Relaxed structures from a DFT study of Cd on Al's site at the antiphase boundary on (110) in AlAs (F-43m)

They can include metastable forms and reference structures, such as a clean host or a free molecule. Learned potentials proposed many of the starting structures, and made any amorphous part.

A guest at one site (Al107As108Cd, charge -1), relaxed in r2SCAN:
216
Lattice="0 11.3577 0 -12.0466 0 0 0 0 36.3408" pbc="T T T"
Al -6.023 3.046 0.907
Al -10.039 3.054 0.918
Al -2.008 3.054 0.918
As -8.025 4.468 0.878
As -4.022 4.468 0.878
As 0 4.473 0.887
Al -10.043 8.739 0.907
Al -2.004 8.739 0.907
Al -6.024 8.755 0.904
As -8.037 10.164 0.889
As -4.01 10.164 0.89
As 0 10.163 0.851
Al -8.039 0.226 2.903
Al -4.008 0.226 2.903
Al 0 0.21 2.871
As -10.043 1.647 2.935
As -6.023 1.637 2.927
As -2.004 1.647 2.935
Al -8.014 5.906 2.87
Al -4.034 5.906 2.87
Al 0 5.902 2.891
As -10.024 7.298 2.903
As -6.024 7.342 2.912
As -2.023 7.298 2.903
As 0 10.094 4.761
Al -6.024 3.086 4.938
As -8.014 4.512 4.864
As -4.033 4.512 4.864
As 0 4.49 4.878
Al -10.053 8.753 4.906
Al -6.023 8.779 4.934
Al -1.993 8.753 4.906
As -8.042 10.166 4.89
As -4.004 10.166 4.89
Al -10.017 3.105 4.95
Al -2.03 3.105 4.95
As -6.024 1.534 6.888
As -9.989 1.61 6.893
As -2.06 1.611 6.893
As -10.041 7.228 6.894
As -6.023 7.234 6.894
As -2.006 7.227 6.894
Al -8.052 0.123 6.985
Al -3.996 0.123 6.986
Al -8.031 5.773 6.982
Al -4.015 5.773 6.982
Al 0 5.766 6.986
Cd -0.001 11.351 7.049
As -6.023 2.715 9.048
Al -8.025 4.186 8.972
Al -4.022 4.186 8.972
Al 0 4.168 8.965
Al -0.001 9.79 9.017
Al -8.048 9.858 8.951
Al -4 9.858 8.951
As -10.02 2.741 9.064
As -2.026 2.741 9.064
As -10.023 8.357 9.085
As -6.024 8.412 9.056
As -2.025 8.356 9.085
Al -10.046 1.18 11.001
Al -6.023 1.177 11.006
Al -2.001 1.18 11.001
Al -10.024 6.832 11.027
Al -2.024 6.831 11.028
Al -6.024 6.876 11.021
As -8.009 5.448 11.089
As -4.039 5.448 11.089
As 0 5.448 11.077
As -8.035 11.133 11.066
As -4.012 11.133 11.066
As 0 11.123 11.098
As -10.038 2.614 13.027
As -6.024 2.603 13.033
As -2.009 2.614 13.027
As -10.039 8.296 13.029
As -6.023 8.311 13.034
As -2.007 8.296 13.029
Al -8.025 4.025 13.064
Al -4.022 4.025 13.064
Al 0 4.031 13.058
Al -8.036 9.72 13.055
Al -4.011 9.72 13.055
Al 0 9.72 13.077
Al -10.041 1.2 15.042
Al -6.024 1.191 15.045
Al -2.006 1.2 15.042
Al -10.038 6.878 15.04
Al -6.023 6.88 15.039
Al -2.009 6.878 15.04
As -8.03 5.458 15.064
As -4.017 5.458 15.064
As 0 5.459 15.062
As -8.035 11.137 15.065
As -4.012 11.137 15.065
As 0 11.138 15.083
As -10.039 2.62 17.064
As -6.023 2.617 17.063
As -2.008 2.62 17.064
Al -8.03 4.04 17.059
Al -4.017 4.04 17.059
Al 0 4.042 17.057
As -10.04 8.295 17.065
As -6.024 8.297 17.063
As -2.008 8.295 17.065
Al -8.033 9.717 17.058
Al -4.014 9.717 17.058
Al 0 9.718 17.069
Al -10.039 1.201 19.073
Al -6.024 1.2 19.073
Al -2.008 1.201 19.073
As -8.03 5.46 19.064
As -4.017 5.46 19.064
As 0 5.46 19.064
Al -10.039 6.878 19.075
Al -6.024 6.88 19.073
Al -2.008 6.878 19.075
As -8.032 11.139 19.062
As -4.015 11.139 19.062
As 0 11.14 19.07
As -10.039 2.621 21.097
As -6.024 2.62 21.096
As -2.008 2.621 21.097
Al -8.031 4.038 21.058
Al -4.016 4.038 21.058
Al 0 4.038 21.058
As -10.039 8.3 21.097
As -6.024 8.301 21.096
As -2.008 8.3 21.097
Al -8.032 9.718 21.058
Al -4.015 9.718 21.058
Al 0 9.717 21.062
Al -10.039 1.181 23.099
Al -6.024 1.18 23.099
Al -2.008 1.181 23.099
As -8.031 5.453 23.052
As -4.016 5.453 23.052
As 0 5.453 23.052
Al -10.039 6.859 23.099
Al -6.024 6.86 23.099
Al -2.008 6.859 23.099
As -8.031 11.132 23.052
As -4.016 11.132 23.052
As 0 11.133 23.054
As -10.039 2.714 25.062
As -6.024 2.713 25.062
As -2.008 2.714 25.062
As -10.039 8.392 25.062
As -6.024 8.393 25.062
As -2.008 8.392 25.062
Al -8.031 4.174 25.154
Al -4.016 4.174 25.154
Al 0 4.174 25.154
Al -8.032 9.853 25.154
Al -4.015 9.853 25.154
Al 0 9.853 25.154
Al -8.032 0.082 27.136
Al -4.015 0.082 27.136
Al 0 0.083 27.133
Al -8.031 5.761 27.136
Al -4.016 5.761 27.136
Al 0 5.76 27.136
As -10.039 1.543 27.226
As -6.024 1.542 27.227
As -2.008 1.543 27.227
As -10.039 7.221 27.227
As -6.024 7.222 27.227
As -2.008 7.221 27.227
Al -10.038 3.076 29.192
Al -6.024 3.074 29.192
Al -2.009 3.076 29.192
As -8.03 4.481 29.236
As -4.017 4.481 29.236
As 0 4.481 29.237
Al -10.039 8.754 29.191
Al -6.024 8.756 29.192
Al -2.008 8.754 29.191
As -8.032 10.161 29.237
As -4.015 10.161 29.237
As 0 10.16 29.231
Al -8.032 0.217 31.234
Al -4.015 0.217 31.234
Al 0 0.218 31.223
As -10.039 1.636 31.193
As -6.024 1.634 31.193
As -2.008 1.636 31.193
Al -8.03 5.896 31.231
Al -4.017 5.896 31.231
Al 0 5.896 31.232
As -10.039 7.313 31.19
As -6.024 7.315 31.192
As -2.008 7.313 31.19
Al -10.038 3.058 33.218
Al -6.024 3.055 33.218
Al -2.009 3.058 33.218
As -8.03 4.476 33.225
As -4.017 4.476 33.225
As 0 4.477 33.227
Al -10.039 8.732 33.215
Al -6.024 8.735 33.218
Al -2.008 8.732 33.215
As -8.033 10.153 33.227
As -4.014 10.153 33.227
As 0 10.151 33.209
Al -8.036 0.218 35.233
Al -4.011 0.218 35.233
Al 0 0.217 35.209
As -10.04 1.642 35.226
As -6.024 1.631 35.223
As -2.007 1.642 35.226
Al -8.03 5.896 35.232
Al -4.017 5.896 35.232
Al 0 5.895 35.236
As -10.038 7.316 35.225
As -6.024 7.321 35.229
As -2.009 7.316 35.225

A guest at one site (Al107As108Cd, charge -1), relaxed in r2SCAN:
216
Lattice="0 11.3577 0 -12.0466 0 0 0 0 36.3408" pbc="T T T"
Al -10.039 3.038 0.884
Al -6.03 3.061 0.917
Al -2.002 3.061 0.916
As -12.042 4.479 0.893
As -8.037 4.479 0.893
As -4.016 4.476 0.893
Al -10.04 8.733 0.905
Al -6.005 8.743 0.883
Al -2.028 8.743 0.883
As -8.018 10.133 0.864
As -0.015 10.132 0.864
As -4.017 10.18 0.875
As -10.039 1.567 2.804
Al -12.036 0.208 2.859
Al -8.043 0.208 2.859
Al -4.016 0.236 2.892
As -6.034 1.637 2.927
As -1.998 1.637 2.927
Al -8.006 5.925 2.893
Al -4.016 5.912 2.895
Al -0.026 5.925 2.892
As -10.039 7.317 2.92
As -6.007 7.351 2.902
As -2.025 7.351 2.902
Cd -10.04 3.065 4.947
Al -6.028 3.111 4.925
Al -2.006 3.11 4.925
As -4.017 4.484 4.877
As -7.934 4.573 4.877
As -0.1 4.573 4.877
Al -10.039 8.76 4.929
Al -6.028 8.768 4.933
Al -2.003 8.768 4.933
As -12.042 10.173 4.88
As -8.036 10.173 4.88
As -4.016 10.171 4.884
As -6.033 1.549 6.884
As -2 1.548 6.884
As -10.039 7.218 6.893
As -6.02 7.238 6.915
As -2.01 7.238 6.915
Al -8.024 0.059 7.012
Al -4.016 0.103 6.983
Al -0.009 0.059 7.013
As -10.04 1.461 7.014
Al -8.016 5.77 6.977
Al -4.015 5.769 6.976
Al -0.014 5.77 6.978
Al -12.032 4.166 8.957
Al -8.046 4.166 8.957
Al -4.016 4.17 8.956
Al -8.006 9.828 8.975
Al -0.028 9.827 8.976
Al -4.017 9.871 8.974
As -10.039 2.694 9.119
As -6.027 2.715 9.054
As -2.005 2.715 9.054
As -10.04 8.395 9.057
As -5.998 8.389 9.087
As -2.036 8.389 9.088
Al -6.029 1.184 11.015
Al -2.003 1.184 11.015
Al -6.016 6.846 11.027
Al -2.016 6.846 11.027
Al -10.04 6.859 11.011
Al -10.039 1.181 11.057
As -4.016 5.434 11.078
As -8.031 5.451 11.07
As -0.001 5.452 11.07
As -8.032 11.13 11.077
As -4.016 11.146 11.082
As 0 11.13 11.077
As -6.029 2.62 13.033
As -2.004 2.62 13.033
As -10.039 8.299 13.027
As -6.022 8.297 13.033
As -2.011 8.298 13.033
As -10.04 2.623 13.061
Al -8.033 4.042 13.062
Al -4.016 4.028 13.065
Al 0.001 4.042 13.062
Al -8.03 9.716 13.06
Al -4.016 9.719 13.06
Al -0.002 9.716 13.06
Al -6.026 1.2 15.044
Al -2.006 1.2 15.044
Al -10.039 6.882 15.042
Al -6.022 6.881 15.046
Al -2.01 6.881 15.046
Al -10.04 1.2 15.061
As -8.031 5.464 15.066
As -4.016 5.459 15.065
As -0.001 5.464 15.067
As -8.032 11.137 15.068
As -4.016 11.141 15.065
As 0 11.137 15.068
As -10.04 2.622 17.075
As -6.025 2.62 17.064
As -2.008 2.62 17.064
Al -8.032 4.043 17.061
Al -4.016 4.041 17.06
Al -0.001 4.043 17.061
As -10.04 8.299 17.065
As -6.023 8.3 17.066
As -2.01 8.3 17.066
Al -8.031 9.719 17.062
Al -4.016 9.722 17.061
Al -0.001 9.719 17.062
Al -10.04 1.202 19.082
Al -6.025 1.203 19.075
Al -2.008 1.203 19.075
As -8.031 5.463 19.064
As -4.016 5.461 19.064
As -0.001 5.463 19.064
Al -10.04 6.881 19.075
Al -6.023 6.881 19.076
Al -2.009 6.881 19.076
As -8.032 11.141 19.065
As -4.016 11.142 19.064
As -0.001 11.141 19.065
As -10.04 2.623 21.1
As -6.024 2.622 21.097
As -2.008 2.622 21.097
Al -8.032 4.04 21.06
Al -4.016 4.039 21.059
Al -0.001 4.04 21.06
As -10.04 8.301 21.096
As -6.023 8.301 21.097
As -2.009 8.301 21.097
Al -8.031 9.718 21.059
Al -4.016 9.719 21.059
Al -0.001 9.718 21.059
Al -10.04 1.18 23.1
Al -6.024 1.181 23.1
Al -2.008 1.181 23.1
As -8.031 5.455 23.052
As -4.016 5.454 23.052
As -0.001 5.455 23.052
Al -10.04 6.86 23.1
Al -6.024 6.86 23.1
Al -2.009 6.86 23.1
As -8.032 11.132 23.052
As -4.016 11.133 23.052
As -0.001 11.132 23.052
As -10.04 2.713 25.059
As -6.024 2.713 25.062
As -2.008 2.713 25.062
As -10.04 8.392 25.062
As -6.024 8.392 25.061
As -2.009 8.392 25.061
Al -8.032 4.174 25.154
Al -4.016 4.173 25.154
Al -0.001 4.174 25.154
Al -8.032 9.852 25.154
Al -4.016 9.853 25.154
Al -0.001 9.852 25.154
Al -8.032 0.081 27.135
Al -4.016 0.081 27.136
Al -0.001 0.081 27.135
Al -8.031 5.76 27.136
Al -4.016 5.758 27.136
Al -0.001 5.76 27.136
As -10.04 1.542 27.221
As -6.024 1.542 27.226
As -2.008 1.542 27.226
As -10.04 7.219 27.225
As -6.023 7.22 27.225
As -2.009 7.22 27.225
Al -10.04 3.076 29.183
Al -6.025 3.074 29.192
Al -2.008 3.074 29.192
As -8.032 4.481 29.235
As -4.016 4.479 29.235
As -0.001 4.481 29.235
Al -10.04 8.753 29.191
Al -6.023 8.753 29.19
Al -2.01 8.753 29.19
As -8.031 10.157 29.232
As -4.016 10.16 29.235
As -0.001 10.157 29.232
Al -8.032 0.213 31.229
Al -4.016 0.216 31.232
Al -0.001 0.213 31.229
As -10.04 1.63 31.173
As -6.025 1.632 31.19
As -2.007 1.632 31.19
Al -8.031 5.897 31.232
Al -4.016 5.893 31.232
Al -0.001 5.897 31.232
As -10.04 7.313 31.19
As -6.022 7.312 31.188
As -2.01 7.313 31.188
Al -10.04 3.054 33.192
Al -6.028 3.055 33.215
Al -2.004 3.055 33.215
As -8.033 4.476 33.222
As -4.016 4.466 33.221
As 0 4.476 33.222
Al -10.04 8.732 33.218
Al -6.022 8.732 33.214
Al -2.01 8.732 33.214
As -8.03 10.15 33.221
As -4.016 10.155 33.226
As -0.002 10.15 33.221
Al -12.044 0.217 35.228
Al -8.035 0.217 35.228
Al -4.016 0.234 35.225
As -10.04 1.64 35.188
As -6.029 1.645 35.227
As -2.003 1.644 35.227
Al -8.031 5.889 35.237
Al -4.016 5.882 35.229
Al -0.001 5.889 35.237
As -10.039 7.31 35.224
As -6.018 7.306 35.215
As -2.015 7.306 35.215

A guest at one site (Al107As108Cd, charge -1), relaxed in r2SCAN:
216
Lattice="0 11.3577 0 -12.0466 0 0 0 0 36.3408" pbc="T T T"
As 0 10.061 0.767
Al -10.016 3.076 0.919
Al -6.023 3.065 0.914
Al -2.03 3.076 0.919
As -8.016 4.502 0.873
As -4.031 4.502 0.873
As 0 4.474 0.888
Al -10.044 8.718 0.875
Al -2.002 8.718 0.875
Al -6.023 8.756 0.904
As -8.041 10.156 0.895
As -4.005 10.156 0.895
Al -8.036 0.249 2.89
Al -4.011 0.249 2.89
Cd 0 0.205 2.877
As -6.024 1.635 2.926
As -9.945 1.72 2.927
As -2.102 1.72 2.927
Al -8.031 5.914 2.886
Al -4.016 5.914 2.886
Al 0 5.903 2.887
As -10.041 7.323 2.921
As -6.023 7.332 2.921
As -2.006 7.323 2.921
Al -10.012 3.104 4.917
Al -6.023 3.088 4.922
Al -2.034 3.104 4.917
As -8.013 4.518 4.897
As -4.034 4.518 4.897
As 0 4.483 4.88
Al -6.023 8.777 4.925
As -8.043 10.161 4.874
As -4.003 10.161 4.874
Al -10.048 8.737 4.957
Al -1.999 8.737 4.957
As 0 10.08 5.004
As -6.023 1.539 6.887
As -10.042 1.551 6.885
As -2.005 1.55 6.884
As -10.021 7.192 6.917
As -6.023 7.246 6.907
As -2.026 7.192 6.917
Al -8.039 0.085 6.971
Al -4.008 0.085 6.971
Al 0 0.08 7.013
Al -8.005 5.763 7.005
Al -4.042 5.763 7.005
Al 0 5.754 6.981
Al -8.021 4.161 8.97
Al -4.026 4.161 8.97
Al 0 4.167 8.961
Al -8.037 9.86 8.961
Al -4.01 9.86 8.961
Al 0 9.869 8.991
As -10.036 2.711 9.057
As -6.023 2.693 9.064
As -2.01 2.711 9.057
As -10.041 8.394 9.063
As -6.023 8.411 9.071
As -2.006 8.394 9.064
Al -10.04 1.183 11.018
Al -6.023 1.17 11.021
Al -2.006 1.183 11.018
Al -10.039 6.862 11.017
Al -6.023 6.864 11.017
Al -2.008 6.862 11.017
As -8.03 5.455 11.072
As -4.017 5.455 11.072
As 0 5.455 11.069
As -8.036 11.132 11.076
As -4.011 11.132 11.076
As 0 11.135 11.102
As -10.039 2.625 13.03
As -6.023 2.621 13.027
As -2.008 2.625 13.03
As -10.04 8.298 13.033
As -6.023 8.301 13.031
As -2.007 8.298 13.033
Al -8.03 4.042 13.059
Al -4.016 4.042 13.059
Al 0 4.043 13.058
Al -8.033 9.717 13.061
Al -4.013 9.717 13.061
Al 0 9.716 13.077
Al -10.039 1.204 15.043
Al -6.023 1.203 15.042
Al -2.008 1.204 15.043
Al -10.038 6.88 15.046
Al -6.023 6.882 15.044
Al -2.008 6.88 15.046
As -8.03 5.462 15.064
As -4.017 5.462 15.064
As 0 5.462 15.064
As -8.031 11.142 15.063
As -4.015 11.142 15.063
As 0 11.143 15.074
As -10.038 2.622 17.063
As -6.023 2.62 17.062
As -2.008 2.622 17.063
Al -8.03 4.042 17.06
Al -4.016 4.042 17.06
Al 0 4.042 17.06
As -10.039 8.3 17.064
As -6.023 8.301 17.063
As -2.008 8.3 17.064
Al -8.031 9.722 17.059
Al -4.015 9.722 17.059
Al 0 9.721 17.065
Al -10.039 1.203 19.075
Al -6.023 1.202 19.075
Al -2.008 1.203 19.075
As -8.03 5.462 19.062
As -4.016 5.462 19.062
As 0 5.462 19.062
Al -10.038 6.881 19.075
Al -6.023 6.882 19.075
Al -2.008 6.881 19.075
As -8.031 11.141 19.062
As -4.015 11.141 19.062
As 0 11.142 19.065
As -10.038 2.622 21.095
As -6.023 2.621 21.095
As -2.008 2.622 21.095
Al -8.031 4.04 21.059
Al -4.016 4.04 21.059
Al 0 4.04 21.059
As -10.039 8.3 21.095
As -6.023 8.301 21.095
As -2.008 8.3 21.095
Al -8.031 9.718 21.059
Al -4.015 9.718 21.059
Al 0 9.718 21.059
As 0 11.133 23.048
Al -10.039 1.18 23.1
Al -6.023 1.179 23.1
Al -2.008 1.18 23.1
As -8.03 5.453 23.05
As -4.016 5.453 23.05
As 0 5.453 23.05
Al -10.039 6.859 23.1
Al -6.023 6.86 23.1
Al -2.008 6.859 23.1
As -8.031 11.132 23.051
As -4.015 11.132 23.051
As -10.038 2.712 25.06
As -6.023 2.71 25.061
As -2.008 2.712 25.06
As -10.039 8.39 25.06
As -6.023 8.392 25.061
As -2.008 8.39 25.06
Al 0 9.852 25.149
Al -8.03 4.172 25.154
Al -4.016 4.172 25.154
Al 0 4.172 25.154
Al -8.032 9.851 25.155
Al -4.015 9.851 25.155
Al -8.032 0.079 27.138
Al -4.015 0.079 27.138
Al 0 0.082 27.126
Al -8.03 5.758 27.135
Al -4.017 5.758 27.135
Al 0 5.757 27.136
As -10.039 1.541 27.225
As -6.023 1.538 27.225
As -2.008 1.541 27.225
As -10.038 7.217 27.223
As -6.023 7.219 27.225
As -2.008 7.217 27.223
Al -10.038 3.075 29.193
Al -6.023 3.071 29.193
Al -2.009 3.075 29.193
As -8.029 4.479 29.233
As -4.017 4.479 29.233
As 0 4.479 29.235
Al -10.039 8.749 29.19
Al -2.007 8.749 29.19
Al -6.023 8.751 29.193
As -8.032 10.155 29.235
As -4.014 10.155 29.235
As 0 10.155 29.218
Al -8.035 0.214 31.233
Al -4.011 0.214 31.233
Al 0 0.214 31.21
As -10.04 1.634 31.189
As -6.023 1.624 31.187
As -2.007 1.634 31.189
Al -8.03 5.891 31.232
Al -4.017 5.891 31.232
Al 0 5.891 31.236
As -10.038 7.308 31.187
As -6.023 7.313 31.193
As -2.009 7.308 31.187
Al -10.039 3.046 33.225
Al -6.023 3.039 33.215
Al -2.007 3.046 33.225
As -8.025 4.46 33.217
As -4.022 4.46 33.217
As 0 4.466 33.225
Al -10.042 8.732 33.213
Al -6.023 8.748 33.212
Al -2.005 8.732 33.213
As -8.036 10.158 33.228
As -4.011 10.158 33.228
As 0 10.154 33.19
Al -8.038 0.219 35.242
Al -4.009 0.219 35.242
Al 0 0.192 35.215
As -10.045 1.638 35.238
As -6.023 1.635 35.234
As -2.001 1.637 35.238
Al -8.013 5.896 35.211
Al -4.034 5.896 35.211
Al 0 5.889 35.232
As -10.023 7.29 35.203
As -6.023 7.336 35.216
As -2.023 7.29 35.203

A guest at one site (Al107As108Cd, charge -1), relaxed in r2SCAN:
216
Lattice="0 11.3577 0 -12.0466 0 0 0 0 36.3408" pbc="T T T"
Cd -10.039 3.035 0.923
Al -6.029 3.089 0.904
Al -2.003 3.089 0.904
As -4.016 4.474 0.889
As -7.939 4.559 0.89
As -0.093 4.559 0.89
Al -10.039 8.742 0.904
Al -6.025 8.752 0.904
Al -2.007 8.752 0.904
As -12.045 10.165 0.891
As -8.034 10.165 0.891
As -4.016 10.171 0.889
Al -12.043 0.201 2.921
Al -8.035 0.201 2.921
Al -4.016 0.238 2.888
As -6.034 1.638 2.92
As -1.998 1.638 2.92
Al -8.007 5.923 2.875
Al -4.016 5.908 2.877
Al -0.025 5.923 2.875
As -10.039 7.315 2.923
As -6.007 7.344 2.939
As -2.025 7.344 2.939
As -10.039 1.543 3.067
Al -10.039 3.072 4.942
Al -6.03 3.083 4.916
Al -2.002 3.083 4.916
As -12.045 4.491 4.872
As -8.034 4.491 4.871
As -4.016 4.484 4.875
Al -10.039 8.75 4.925
Al -6.002 8.754 4.948
Al -2.029 8.754 4.948
As -8.013 10.131 4.908
As -0.019 10.131 4.908
As -4.016 10.182 4.893
As -6.027 1.549 6.893
As -2.005 1.549 6.893
As -10.039 1.559 6.917
As -10.039 7.213 6.895
As -6.017 7.207 6.905
As -2.015 7.207 6.905
Al -12.042 0.087 6.982
Al -8.036 0.087 6.982
Al -4.016 0.097 6.988
Al -4.016 5.743 6.985
Al -8.032 5.752 6.977
Al 0 5.752 6.977
Al -12.043 4.172 8.968
Al -8.036 4.172 8.968
Al -4.016 4.163 8.967
Al -8.032 9.855 8.962
Al -4.016 9.854 8.963
Al 0 9.855 8.962
As -10.039 2.71 9.088
As -6.028 2.711 9.063
As -2.004 2.711 9.063
As -10.039 8.392 9.057
As -6.023 8.392 9.061
As -2.009 8.392 9.061
Al -10.039 1.178 11.033
Al -6.026 1.178 11.018
Al -2.006 1.178 11.018
Al -10.039 6.862 11.017
Al -6.023 6.861 11.019
Al -2.009 6.861 11.019
As -8.031 5.457 11.073
As -4.016 5.454 11.07
As -0.001 5.457 11.073
As -8.032 11.128 11.076
As -4.016 11.132 11.073
As 0 11.128 11.076
As -10.039 2.623 13.037
As -6.024 2.621 13.027
As -2.008 2.621 13.027
As -10.039 8.3 13.03
As -6.023 8.3 13.031
As -2.009 8.3 13.031
Al -8.031 4.041 13.06
Al -4.016 4.039 13.058
Al -0.001 4.041 13.06
Al -8.031 9.716 13.063
Al -4.016 9.719 13.061
Al -0.001 9.716 13.063
Al -10.039 1.202 15.049
Al -6.024 1.203 15.043
Al -2.008 1.203 15.043
Al -10.039 6.88 15.044
Al -6.023 6.88 15.045
Al -2.009 6.88 15.045
As -8.031 5.462 15.063
As -4.016 5.46 15.062
As -0.001 5.462 15.063
As -8.031 11.141 15.063
As -4.016 11.142 15.062
As -0.001 11.141 15.063
As -10.039 2.621 17.064
As -6.024 2.621 17.061
As -2.008 2.621 17.061
Al -8.031 4.042 17.06
Al -4.016 4.042 17.06
Al -0.001 4.042 17.06
As -10.039 8.3 17.061
As -6.023 8.3 17.062
As -2.009 8.3 17.062
Al -8.031 9.721 17.06
Al -4.016 9.722 17.06
Al -0.001 9.721 17.06
Al -10.039 1.202 19.076
Al -6.024 1.202 19.076
Al -2.008 1.202 19.076
As -8.031 5.462 19.06
As -4.016 5.461 19.06
As -0.001 5.462 19.06
Al -10.039 6.881 19.075
Al -6.023 6.881 19.076
Al -2.009 6.881 19.076
As -8.031 11.14 19.061
As -4.016 11.141 19.061
As 0 11.14 19.061
As -10.039 2.622 21.092
As -6.024 2.621 21.094
As -2.008 2.621 21.094
Al -8.031 4.04 21.059
Al -4.016 4.039 21.059
Al -0.001 4.04 21.059
As -10.039 8.3 21.094
As -6.023 8.3 21.094
As -2.009 8.3 21.094
Al -8.031 9.718 21.059
Al -4.016 9.719 21.059
Al -0.001 9.718 21.059
As -8.031 5.454 23.049
As -4.016 5.452 23.05
As -0.001 5.454 23.049
As -8.031 11.132 23.049
As -4.016 11.133 23.05
As -0.001 11.132 23.049
Al -10.039 1.18 23.096
Al -6.024 1.181 23.101
Al -2.008 1.181 23.101
Al -10.039 6.859 23.101
Al -6.023 6.859 23.1
Al -2.009 6.859 23.1
As -10.039 2.713 25.051
As -6.024 2.712 25.061
As -2.008 2.712 25.061
As -10.039 8.391 25.06
As -6.023 8.391 25.059
As -2.009 8.391 25.059
Al -8.032 4.173 25.154
Al -4.016 4.172 25.156
Al 0 4.173 25.154
Al -8.031 9.851 25.154
Al -4.016 9.852 25.155
Al -0.001 9.851 25.154
Al -8.032 0.078 27.135
Al -4.016 0.08 27.138
Al 0 0.078 27.135
Al -8.031 5.76 27.137
Al -4.016 5.758 27.138
Al -0.001 5.76 27.137
As -10.039 1.542 27.213
As -6.025 1.539 27.225
As -2.007 1.539 27.225
As -10.039 7.22 27.225
As -6.023 7.22 27.223
As -2.009 7.22 27.223
Al -10.039 3.076 29.174
Al -6.028 3.074 29.193
Al -2.004 3.074 29.193
As -8.032 4.483 29.234
As -4.016 4.472 29.231
As 0 4.483 29.234
Al -10.039 8.752 29.196
Al -6.022 8.752 29.193
Al -2.01 8.752 29.193
As -8.03 10.157 29.233
As -4.016 10.162 29.237
As -0.002 10.157 29.233
Al -12.044 0.217 31.231
Al -8.034 0.217 31.231
Al -4.016 0.233 31.228
As -10.039 1.636 31.158
As -6.029 1.641 31.194
As -2.003 1.641 31.194
Al -8.031 5.89 31.241
Al -4.016 5.882 31.231
Al -0.001 5.89 31.241
As -10.039 7.307 31.191
As -6.017 7.302 31.183
As -2.014 7.302 31.183
Al -10.039 3.035 33.2
Al -6.031 3.061 33.228
Al -2.001 3.061 33.228
As -12.041 4.477 33.236
As -8.038 4.477 33.236
As -4.016 4.474 33.234
Al -10.039 8.731 33.218
Al -6.005 8.739 33.196
Al -2.027 8.739 33.196
As -8.017 10.129 33.206
As -0.015 10.129 33.206
As -4.016 10.176 33.218
As -10.039 1.557 35.114
Al -12.039 0.203 35.203
Al -8.04 0.203 35.203
Al -4.016 0.238 35.231
As -6.034 1.64 35.235
As -1.998 1.64 35.235
Al -8.009 5.917 35.24
Al -4.016 5.906 35.238
Al -0.023 5.917 35.24
As -10.039 7.317 35.229
As -6.009 7.345 35.212
As -2.023 7.345 35.212
